Relaxed structures from a DFT study of the coincidence interface of NiAl(110) with O-terminated α-quartz SiO2(0001)

They can include metastable forms and reference structures, such as a clean host or a free molecule. Learned potentials proposed many of the starting structures, and made any amorphous part.

A slab (Al61Ni61O96Si40), relaxed in r2SCAN with the first 24 atoms held:
258
Lattice="8.5906 0 0 0 20.2483 0 0 0 29.8395" pbc="T T F"
Si 1.661 1.992 22.673
Si 5.957 4.523 22.673
Si 1.661 7.054 22.673
Si 5.957 9.585 22.673
Si 1.661 12.116 22.673
Si 5.957 14.647 22.673
Si 1.661 17.178 22.673
Si 5.957 19.709 22.673
O 1.901 0.489 23.312
O 6.196 3.02 23.312
O 1.901 5.551 23.312
O 6.196 8.082 23.312
O 1.901 10.613 23.312
O 6.196 13.144 23.312
O 1.901 15.675 23.312
O 6.196 18.206 23.312
O 5.451 0.489 23.84
O 1.155 3.02 23.84
O 5.451 5.551 23.84
O 1.155 8.082 23.84
O 5.451 10.613 23.84
O 1.155 13.144 23.84
O 5.451 15.675 23.84
O 1.155 18.206 23.84
Al 1.915 9.382 6.399
Al 4.773 9.383 6.392
Al 7.604 9.389 6.4
Al 1.9 13.449 6.432
Al 4.77 13.473 6.44
Al 1.893 5.3 6.513
Al 4.78 5.281 6.527
Al 7.659 5.3 6.479
Al 7.644 13.473 6.456
Ni 3.347 7.327 6.593
Ni 6.197 7.336 6.595
Ni 0.467 7.355 6.584
Ni 0.469 11.412 6.611
Ni 3.346 11.41 6.597
Ni 6.181 11.436 6.597
Al 1.93 17.529 6.592
Al 4.765 17.525 6.615
Al 7.658 17.536 6.641
Al 1.921 1.281 6.698
Al 4.776 1.276 6.701
Al 7.665 1.252 6.7
Ni 0.517 15.496 6.703
Ni 3.324 15.479 6.687
Ni 6.203 15.501 6.702
Ni 0.479 3.297 6.817
Ni 3.32 3.297 6.814
Ni 6.259 3.283 6.79
Ni 0.538 19.523 6.922
Ni 3.351 19.533 6.934
Ni 6.182 19.512 6.921
Al 1.907 7.36 8.485
Al 4.772 7.356 8.512
Al 7.62 7.378 8.502
Ni 0.454 9.395 8.482
Ni 3.357 9.38 8.522
Ni 6.168 9.391 8.535
Al 1.917 11.398 8.515
Al 4.769 11.421 8.532
Al 7.595 11.419 8.505
Ni 3.334 13.424 8.524
Ni 3.292 5.33 8.621
Ni 6.279 5.358 8.577
Ni 0.487 13.416 8.566
Ni 6.189 13.455 8.554
Al 1.921 15.457 8.641
Al 4.737 15.475 8.61
Al 7.685 15.48 8.583
Al 4.845 3.297 8.666
Al 7.638 3.288 8.739
Ni 0.468 5.344 8.675
Ni 0.55 17.496 8.749
Ni 3.336 17.466 8.724
Ni 6.179 17.496 8.737
Ni 6.225 1.263 8.826
Al 1.884 3.31 8.751
Al 7.674 19.508 8.787
Ni 0.518 1.28 8.878
Ni 3.335 1.323 8.873
Al 1.956 19.535 8.875
Al 4.742 19.524 8.872
Ni 0.455 7.397 10.435
Al 4.846 5.371 10.452
Ni 3.328 7.364 10.492
Al 1.902 9.367 10.461
Al 7.608 9.407 10.48
Ni 0.425 11.385 10.484
Al 1.918 13.413 10.527
Al 7.621 13.422 10.516
Al 4.753 13.476 10.527
Ni 6.267 15.474 10.473
Ni 3.491 3.399 10.57
Ni 6.196 7.387 10.605
Al 4.721 9.38 10.551
Ni 3.363 11.415 10.572
Ni 6.158 11.411 10.623
Al 1.787 5.35 10.743
Al 7.652 5.371 10.671
Ni 0.506 15.445 10.704
Ni 3.26 15.456 10.747
Al 4.733 17.464 10.747
Al 7.67 17.457 10.678
Al 4.776 1.318 10.844
Al 7.681 1.266 10.849
Ni 0.355 3.305 10.778
Al 1.973 17.483 10.795
Ni 6.286 19.527 10.79
Ni 6.305 3.293 10.909
Ni 0.511 19.467 10.866
Al 1.899 1.38 11.014
Ni 3.205 19.612 11.103
Ni 3.457 5.464 12.268
Ni 0.493 9.406 12.336
Ni 0.47 13.369 12.347
Ni 2.023 3.387 12.413
Ni 6.082 5.444 12.402
Ni 3.185 9.446 12.416
Ni 6.208 9.406 12.4
Ni 3.337 13.42 12.39
Ni 6.202 13.367 12.362
Ni 1.82 7.319 12.537
Al 1.823 11.42 12.524
Ni 4.95 15.402 12.454
Al 7.774 7.364 12.599
Ni 0.489 17.435 12.585
Ni 6.241 17.481 12.556
Ni 6.224 1.273 12.729
Al 7.536 15.343 12.679
Ni 3.402 17.353 12.738
Al 4.706 3.525 12.764
Al 4.579 7.454 12.782
Al 7.625 19.441 12.849
Al 4.874 19.504 12.79
Ni 3.512 1.274 12.892
Al 4.712 11.345 12.877
Al 7.591 11.39 12.86
Al 7.938 3.599 13.09
Al 1.873 15.276 13.281
Al 1.735 19.561 13.259
Al 1.868 5.292 13.932
O 0.138 15.732 14.109
O 0.143 20.231 14.059
O 7.426 2.206 14.158
O 4.113 2.688 14.223
O 4.331 12.551 14.202
O 0.098 4.887 14.345
O 7.363 7.073 14.512
Al 1.2 8.556 14.549
O 4.832 7.663 14.582
Al 6.505 8.714 14.644
O 7.35 11.68 14.599
Al 5.156 16.191 14.648
O 2.698 14.617 14.711
O 3.918 17.422 14.744
O 2.599 19.648 14.766
Si 8.166 1.108 15.163
O 2.687 9.25 15.201
O 6.655 16.941 15.154
O 2.617 4.616 15.322
O 8.294 9.372 15.256
Si 3.773 13.591 15.332
Si 8.185 6.005 15.444
Si 3.727 3.501 15.624
Si 8.036 16.225 15.573
Si 3.959 8.438 15.723
Si 3.543 18.727 15.677
Si 8.16 10.969 15.776
O 5.015 14.684 15.833
O 0.745 1.879 15.935
O 0.917 6.958 15.912
O 4.842 19.604 16.037
O 5.081 4.258 16.1
O 5.334 9.382 16.109
O 0.921 11.778 16.06
O 7.222 0.275 16.164
O 0.535 17.176 16.237
O 7.574 14.954 16.487
O 7.421 5.32 16.636
O 3.261 12.774 16.616
O 3.192 2.418 16.685
O 3.402 7.443 16.857
O 2.909 18.07 16.983
O 7.341 10.701 17.136
Si 6.016 19.939 17.117
Si 6.112 14.741 17.197
Si 1.728 1.987 17.254
Si 6.062 4.672 17.324
Si 1.896 12.195 17.316
Si 1.882 7.104 17.365
Si 1.572 17.33 17.499
Si 6.071 9.824 17.595
O 1.812 0.534 17.922
O 6.043 13.319 17.898
O 6.337 18.569 17.911
O 1.818 5.68 18.025
O 1.922 15.858 18.019
O 5.645 16.031 18.017
O 5.587 0.851 18.129
O 6.408 3.345 18.131
O 1.263 8.353 18.144
O 2.141 10.828 18.111
O 1.174 3.142 18.231
O 5.467 5.865 18.206
O 6.341 8.376 18.196
O 1.242 13.339 18.225
O 5.164 10.829 18.417
O 0.924 18.326 18.559
Si 5.819 17.4 18.948
Si 5.776 2.16 19.075
Si 1.385 4.506 19.095
Si 1.485 9.697 19.091
Si 5.617 12.262 19.098
Si 1.403 14.725 19.079
Si 1.359 19.784 19.146
Si 5.746 7.159 19.15
O 4.333 2.588 19.631
O 8.56 15.175 19.64
O 4.4 17.779 19.604
O 0.005 0.117 19.75
O 8.583 4.972 19.73
O 4.327 7.609 19.726
O 0.057 10.161 19.652
O 4.265 12.799 19.727
O 6.876 12.036 20.056
O 6.923 17.127 20.064
O 2.608 19.632 20.131
O 2.568 4.398 20.154
O 6.881 6.888 20.22
O 2.537 9.415 20.239
O 2.491 14.596 20.237
O 6.81 1.922 20.258
Si 7.989 11.108 20.837
Si 7.98 16.156 20.836
Si 3.723 18.665 20.83
Si 7.963 1.018 20.946
Si 3.709 3.476 20.866
Si 8.021 5.959 20.914
Si 3.701 8.53 20.935
Si 3.641 13.696 20.942
O 4.877 4.429 21.424
O 0.612 6.928 21.403
O 4.856 9.505 21.448
O 0.567 12.036 21.423
O 0.564 17.059 21.438
O 4.886 19.6 21.424
O 0.544 1.974 21.471
O 4.821 14.624 21.478
O 3.031 2.522 21.95
O 7.285 10.163 21.91
O 7.279 15.218 21.917
O 3.01 17.712 21.899
O 7.333 0.038 22.032
O 7.352 5.057 22.036
O 3.06 7.574 22.027
O 3.023 12.687 22.004

A slab (Al62Ni62O96Si40), relaxed in r2SCAN with the first 24 atoms held:
260
Lattice="8.5906 0 0 0 20.2483 0 0 0 29.8395" pbc="T T F"
Si 1.661 1.992 22.673
Si 5.957 4.523 22.673
Si 1.661 7.054 22.673
Si 5.957 9.585 22.673
Si 1.661 12.116 22.673
Si 5.957 14.647 22.673
Si 1.661 17.178 22.673
Si 5.957 19.709 22.673
O 1.901 0.489 23.312
O 6.196 3.02 23.312
O 1.901 5.551 23.312
O 6.196 8.082 23.312
O 1.901 10.613 23.312
O 6.196 13.144 23.312
O 1.901 15.675 23.312
O 6.196 18.206 23.312
O 5.451 0.489 23.84
O 1.155 3.02 23.84
O 5.451 5.551 23.84
O 1.155 8.082 23.84
O 5.451 10.613 23.84
O 1.155 13.144 23.84
O 5.451 15.675 23.84
O 1.155 18.206 23.84
Al 0.391 17.974 6.225
Al 3.255 17.986 6.233
Al 0.389 1.825 6.262
Al 3.245 1.824 6.287
Al 6.136 1.821 6.272
Al 0.399 5.875 6.288
Al 3.254 5.865 6.309
Al 6.122 5.867 6.298
Al 6.134 17.982 6.268
Al 6.113 9.948 6.386
Al 0.41 9.952 6.379
Al 3.267 9.956 6.409
Ni 1.801 20.031 6.406
Ni 4.693 20.031 6.41
Ni 7.574 20.016 6.405
Ni 1.797 3.847 6.504
Ni 4.707 3.837 6.513
Ni 7.561 3.844 6.506
Ni 1.828 7.909 6.476
Ni 4.686 7.904 6.495
Ni 7.562 7.909 6.462
Al 0.394 13.931 6.462
Al 3.269 13.932 6.458
Al 6.132 13.938 6.467
Ni 1.832 15.958 6.511
Ni 4.695 15.969 6.54
Ni 7.558 15.955 6.541
Ni 1.818 11.945 6.709
Ni 4.706 11.946 6.707
Ni 7.567 11.94 6.694
Ni 1.806 18.023 8.289
Ni 4.674 18.019 8.331
Al 6.146 20.034 8.308
Al 3.233 20.054 8.304
Ni 1.775 1.809 8.41
Ni 4.709 1.826 8.389
Ni 7.575 1.804 8.411
Al 3.219 3.836 8.395
Al 6.156 3.836 8.43
Ni 4.683 5.843 8.413
Ni 1.806 5.873 8.429
Ni 7.578 5.87 8.398
Al 0.404 7.898 8.391
Al 3.261 7.898 8.394
Al 6.114 7.882 8.381
Al 0.437 15.955 8.445
Al 3.24 15.968 8.431
Ni 7.591 17.984 8.359
Al 0.386 20.034 8.352
Al 0.397 3.851 8.455
Ni 1.814 9.928 8.521
Ni 4.7 9.92 8.536
Ni 7.568 9.893 8.45
Al 6.119 15.969 8.465
Al 0.375 11.958 8.647
Al 3.268 11.952 8.608
Al 6.15 11.966 8.616
Ni 1.845 13.95 8.625
Ni 4.705 13.965 8.651
Ni 7.549 13.976 8.662
Ni 4.669 20.038 10.24
Al 3.224 1.812 10.325
Ni 7.521 7.897 10.347
Al 0.458 18.019 10.342
Al 3.193 18.044 10.258
Al 6.116 18.013 10.273
Al 6.177 1.764 10.402
Ni 4.639 3.829 10.363
Al 3.247 5.867 10.392
Al 6.152 5.857 10.369
Ni 1.871 7.917 10.368
Ni 4.682 7.892 10.429
Ni 4.569 16.024 10.434
Ni 7.674 16.021 10.424
Ni 1.803 20.038 10.418
Ni 7.564 20.019 10.379
Al 0.364 1.806 10.456
Ni 7.631 3.848 10.536
Al 0.371 5.917 10.47
Al 0.361 9.925 10.503
Al 3.25 9.92 10.515
Al 6.179 9.939 10.458
Ni 1.808 3.857 10.563
Ni 4.72 11.94 10.638
Al 0.442 13.983 10.643
Ni 1.877 15.956 10.551
Ni 1.864 11.981 10.673
Al 3.3 13.966 10.669
Al 6.071 14.079 10.749
Ni 7.469 12.059 10.792
Ni 4.632 18.002 12.047
Ni 7.503 18.075 12.101
Ni 4.666 1.834 12.159
Ni 6.112 16.104 12.248
Ni 1.875 1.787 12.252
Al 6.04 3.845 12.338
Ni 1.868 5.897 12.267
Ni 4.719 5.895 12.254
Ni 0.408 7.876 12.286
Ni 4.781 9.894 12.305
Ni 1.919 17.963 12.319
Ni 7.539 1.89 12.431
Ni 7.479 5.862 12.371
Ni 7.533 9.852 12.394
Ni 1.758 9.962 12.375
Ni 5.982 19.949 12.399
Al 6.166 7.903 12.477
Ni 7.62 14.098 12.507
Al 3.383 20.037 12.456
Ni 1.906 13.914 12.6
Al 0.387 16.184 12.59
Al 0.288 20.037 12.566
Al 3.314 3.866 12.714
Al 3.219 7.907 12.653
Al 3.331 11.848 12.731
Al 0.453 3.841 12.817
Al 0.368 11.991 12.752
Al 6.101 11.978 13.006
Al 3.59 16.341 13.398
O 4.579 12.539 14.026
Al 6.029 17.985 14.029
O 7.633 11.48 14.061
O 3.176 14.741 14.145
Al 5.699 1.192 14.186
O 8.556 15.42 14.157
O 7.237 5.952 14.441
O 3.332 3.904 14.462
O 0.632 4.352 14.514
Al 5.47 5.726 14.537
Al 1.035 8.175 14.484
O 2.868 8.257 14.47
O 0.328 19.913 14.463
O 7.361 1.67 14.567
Al 1.379 18.466 14.556
O 4.461 17.314 14.777
Si 3.949 13.648 15.139
O 5.153 7.261 15.223
O 7.184 17.467 15.197
O 2.763 19.298 15.204
O 0.523 9.594 15.281
Si 8.433 5.422 15.39
Si 8.371 0.83 15.515
O 4.795 1.868 15.453
Si 8.186 10.857 15.539
Si 8.146 16.237 15.501
Si 4.05 3.24 15.717
Si 3.945 8.147 15.731
O 0.774 6.803 15.82
O 5.137 14.422 15.908
O 0.983 17.154 15.918
Si 3.94 18.455 15.863
O 5.242 4.481 15.967
O 0.946 1.772 16.062
O 0.463 12.084 16.119
O 2.963 12.831 16.137
O 5.244 19.392 16.078
O 4.477 9.571 16.248
O 6.908 10.455 16.384
O 7.575 15.233 16.61
O 7.586 0.068 16.698
O 7.732 4.895 16.743
O 3.128 7.371 16.87
O 3.09 3.019 16.98
Si 1.75 12.244 17.115
O 3.351 17.647 17.11
Si 6.121 14.724 17.207
Si 1.633 7.05 17.339
Si 5.73 9.811 17.282
Si 1.793 2.134 17.418
Si 6.255 4.609 17.352
Si 1.808 17.293 17.443
Si 6.22 19.768 17.384
O 2.007 10.799 17.798
O 6.156 8.402 17.939
O 6.175 3.171 18.004
O 1.622 5.623 18.005
O 6.292 13.336 17.975
O 1.726 15.843 18.033
O 2.11 0.715 18.097
O 1.046 8.323 18.1
O 5.523 15.906 18.112
O 6.398 18.384 18.143
O 5.682 5.834 18.179
O 1.382 13.314 18.239
O 1.119 18.509 18.191
O 5.529 0.658 18.263
O 0.963 3.098 18.395
O 5.316 10.901 18.356
Si 1.455 9.714 18.921
Si 5.794 7.233 19.032
Si 5.713 2.044 19.106
Si 5.723 12.283 19.099
Si 1.416 14.665 19.125
Si 5.782 17.198 19.09
Si 1.472 19.84 19.1
Si 1.284 4.5 19.157
O 0.091 10.236 19.589
O 0.064 0.068 19.688
O 4.308 2.489 19.716
O 4.38 7.551 19.704
O 4.334 12.816 19.681
O 4.388 17.648 19.736
O 8.507 4.984 19.814
O 8.587 14.998 19.773
O 2.62 9.421 19.973
O 2.559 4.384 20.114
O 6.97 7.074 20.095
O 6.876 1.908 20.181
O 6.885 12.049 20.161
O 2.586 14.644 20.201
O 6.901 16.919 20.177
O 2.594 19.498 20.166
Si 3.704 8.541 20.834
Si 8.007 11.083 20.84
Si 8 0.975 20.894
Si 3.692 3.479 20.875
Si 7.971 6.078 20.906
Si 3.693 13.684 20.906
Si 8.033 16.036 20.92
Si 3.741 18.61 20.899
O 0.57 1.928 21.444
O 4.874 4.419 21.416
O 0.594 6.975 21.42
O 4.841 9.496 21.439
O 0.575 12.015 21.439
O 4.876 14.621 21.444
O 0.614 17.025 21.397
O 4.881 19.604 21.426
O 2.997 7.635 21.937
O 7.308 10.107 21.895
O 7.324 0.01 21.965
O 3.021 2.557 21.984
O 7.272 5.201 22.028
O 3.015 12.705 21.964
O 3.053 17.702 22.009
O 7.369 15.166 22.07

A slab (Al62Ni62O96Si40), relaxed in r2SCAN with the first 24 atoms held:
260
Lattice="8.5906 0 0 0 20.2483 0 0 0 29.8395" pbc="T T F"
Si 1.661 1.992 22.673
Si 5.957 4.523 22.673
Si 1.661 7.054 22.673
Si 5.957 9.585 22.673
Si 1.661 12.116 22.673
Si 5.957 14.647 22.673
Si 1.661 17.178 22.673
Si 5.957 19.709 22.673
O 1.901 0.489 23.312
O 6.196 3.02 23.312
O 1.901 5.551 23.312
O 6.196 8.082 23.312
O 1.901 10.613 23.312
O 6.196 13.144 23.312
O 1.901 15.675 23.312
O 6.196 18.206 23.312
O 5.451 0.489 23.84
O 1.155 3.02 23.84
O 5.451 5.551 23.84
O 1.155 8.082 23.84
O 5.451 10.613 23.84
O 1.155 13.144 23.84
O 5.451 15.675 23.84
O 1.155 18.206 23.84
Al 0.358 5.613 6.334
Al 6.071 5.606 6.348
Al 0.365 9.697 6.345
Al 6.069 9.697 6.35
Al 0.348 17.766 6.295
Al 3.215 17.775 6.29
Al 6.075 17.771 6.332
Al 0.341 1.584 6.403
Al 3.199 1.587 6.419
Al 6.09 1.582 6.405
Al 3.211 5.603 6.36
Al 3.22 9.705 6.369
Al 0.348 13.711 6.423
Al 3.219 13.708 6.416
Al 6.089 13.715 6.427
Ni 1.786 7.655 6.471
Ni 4.639 7.654 6.489
Ni 7.518 7.655 6.456
Ni 1.792 15.738 6.518
Ni 7.508 15.739 6.545
Ni 1.763 19.808 6.529
Ni 4.647 19.809 6.54
Ni 7.516 19.791 6.532
Ni 1.754 3.594 6.62
Ni 4.657 3.589 6.628
Ni 7.516 3.597 6.616
Ni 1.77 11.705 6.641
Ni 4.659 11.708 6.637
Ni 7.525 11.703 6.628
Ni 4.645 15.744 6.551
Ni 1.781 17.786 8.343
Ni 7.531 5.638 8.428
Al 6.07 7.643 8.376
Al 0.36 7.657 8.384
Al 3.215 7.654 8.393
Ni 7.526 9.661 8.42
Al 0.39 15.725 8.443
Al 3.185 15.733 8.447
Ni 4.621 17.77 8.412
Ni 7.531 17.755 8.409
Al 3.19 19.822 8.437
Al 6.084 19.798 8.447
Ni 4.663 1.588 8.542
Al 3.175 3.595 8.514
Al 6.109 3.591 8.541
Ni 1.763 5.636 8.471
Ni 4.636 5.611 8.469
Ni 1.774 9.689 8.484
Ni 4.649 9.679 8.489
Al 3.223 11.709 8.539
Al 6.101 11.723 8.543
Al 6.079 15.74 8.471
Al 0.347 19.807 8.468
Ni 1.736 1.575 8.577
Ni 7.519 1.565 8.574
Al 0.347 3.608 8.565
Al 0.333 11.714 8.58
Ni 1.797 13.711 8.569
Ni 4.654 13.731 8.579
Ni 7.505 13.734 8.607
Ni 7.487 7.655 10.338
Al 0.409 17.773 10.346
Al 6.117 5.626 10.406
Ni 1.819 7.682 10.366
Ni 4.639 7.659 10.421
Al 6.127 9.689 10.406
Ni 4.526 15.772 10.434
Ni 7.639 15.764 10.424
Al 3.151 17.793 10.352
Al 6.066 17.756 10.364
Ni 4.595 19.778 10.399
Al 3.201 1.577 10.493
Ni 4.601 3.596 10.488
Al 3.194 5.637 10.452
Al 0.326 5.685 10.503
Al 0.321 9.688 10.463
Al 3.214 9.68 10.476
Ni 7.519 19.775 10.479
Al 6.107 1.511 10.582
Al 0.311 1.568 10.623
Ni 7.577 3.601 10.647
Ni 1.832 11.728 10.603
Ni 4.674 11.699 10.564
Al 0.4 13.717 10.567
Al 3.253 13.709 10.592
Ni 1.824 15.702 10.618
Ni 1.778 19.818 10.559
Ni 1.753 3.622 10.669
Ni 7.421 11.783 10.703
Al 6.003 13.82 10.65
Ni 7.527 17.83 12.148
Ni 6.117 15.846 12.24
Ni 4.591 17.744 12.161
Ni 1.796 5.707 12.315
Ni 4.704 5.704 12.285
Ni 0.367 7.704 12.302
Ni 4.752 9.701 12.265
Ni 7.482 9.652 12.336
Ni 1.72 9.769 12.331
Ni 7.535 13.842 12.348
Ni 1.763 17.764 12.31
Ni 1.861 1.556 12.403
Ni 4.597 1.571 12.374
Ni 7.442 5.663 12.402
Al 5.997 3.637 12.453
Al 6.128 7.714 12.468
Ni 1.845 13.653 12.509
Ni 5.956 19.714 12.503
Ni 7.454 1.678 12.609
Al 3.18 7.717 12.649
Al 3.32 11.657 12.693
Al 0.312 11.768 12.696
Al 3.347 15.795 12.738
Al 0.307 15.875 12.684
Al 0.226 19.822 12.669
Al 3.251 3.669 12.768
Al 0.397 3.632 12.908
Al 3.356 19.729 12.853
Al 6.084 11.752 12.99
O 4.591 12.362 13.986
O 3.183 14.529 14.015
Al 6.109 17.564 14.037
O 7.624 11.415 14.07
O 0.204 15.289 14.353
Al 5.632 0.764 14.513
O 3.306 3.997 14.496
O 7.24 5.912 14.454
Al 1.023 8.149 14.481
O 2.862 8.186 14.453
O 0.601 4.273 14.564
Al 5.472 5.677 14.552
Al 1.435 18.296 14.552
O 0.445 19.791 14.589
O 7.293 1.398 14.678
O 3.013 19.215 14.772
Si 3.98 13.527 15.064
O 4.761 17.255 15.098
O 7.442 17.447 15.137
O 5.163 7.234 15.2
O 0.544 9.568 15.299
O 4.743 1.933 15.368
Si 8.433 5.39 15.411
Si 8.429 0.706 15.595
Si 8.193 10.826 15.55
Si 8.294 16.176 15.589
Si 4.023 3.28 15.726
Si 3.949 8.111 15.712
O 0.778 6.773 15.825
O 5.168 14.32 15.834
Si 4.114 18.526 15.78
O 5.236 4.481 16.004
O 1.132 17.14 16.005
O 5.3 19.695 15.992
O 0.955 1.748 16.066
O 0.455 12.064 16.13
O 2.991 12.749 16.09
O 4.474 9.539 16.23
O 6.915 10.418 16.395
O 7.559 15.267 16.685
O 7.727 4.898 16.775
O 7.699 20.244 16.849
O 3.143 7.335 16.86
O 3.083 3.013 16.997
Si 1.763 12.258 17.093
O 3.321 18.095 17.098
Si 6.085 14.692 17.172
Si 1.644 7.043 17.337
Si 5.72 9.786 17.275
Si 1.784 2.13 17.433
Si 6.254 4.604 17.383
Si 6.255 19.798 17.421
Si 1.92 17.393 17.51
O 2.004 10.839 17.837
O 6.142 8.378 17.937
O 6.184 3.159 18.021
O 1.623 5.622 18.019
O 6.272 13.317 17.962
O 6.216 18.323 17.987
O 2.086 0.702 18.107
O 1.075 8.332 18.086
O 1.437 13.424 18.138
O 5.415 15.848 18.079
O 2.016 15.94 18.101
O 5.67 5.814 18.22
O 5.573 0.656 18.331
O 5.303 10.879 18.348
O 1.082 18.485 18.302
O 0.952 3.097 18.401
Si 1.46 9.721 18.926
Si 5.784 7.227 19.048
Si 5.707 17.152 19.033
Si 5.718 2.066 19.149
Si 5.716 12.262 19.089
Si 1.498 14.73 19.093
Si 1.452 19.851 19.146
Si 1.273 4.502 19.167
O 0.088 10.216 19.597
O 0.042 0.096 19.713
O 4.296 2.499 19.721
O 4.369 7.55 19.713
O 4.335 12.794 19.69
O 0.056 15.111 19.668
O 4.341 17.63 19.721
O 8.491 4.988 19.812
O 2.62 9.426 19.982
O 2.541 4.383 20.13
O 6.964 7.084 20.11
O 6.889 12.035 20.143
O 6.894 16.945 20.07
O 6.864 1.951 20.239
O 2.594 19.534 20.2
O 2.566 14.594 20.254
Si 3.701 8.545 20.841
Si 8.009 11.079 20.838
Si 7.991 1.002 20.925
Si 3.683 3.487 20.887
Si 7.967 6.083 20.911
Si 3.699 13.65 20.924
Si 8.025 16.071 20.855
Si 3.737 18.61 20.899
O 0.574 1.951 21.445
O 4.872 4.425 21.416
O 0.598 6.973 21.416
O 4.844 9.498 21.438
O 0.579 12.014 21.433
O 0.588 17.048 21.407
O 4.902 19.584 21.408
O 4.859 14.609 21.46
O 2.998 7.639 21.945
O 7.308 10.112 21.901
O 7.328 0.025 21.988
O 3.027 2.555 21.994
O 7.274 5.201 22.031
O 3.037 12.663 21.985
O 7.334 15.169 21.969
O 3.051 17.7 22.006
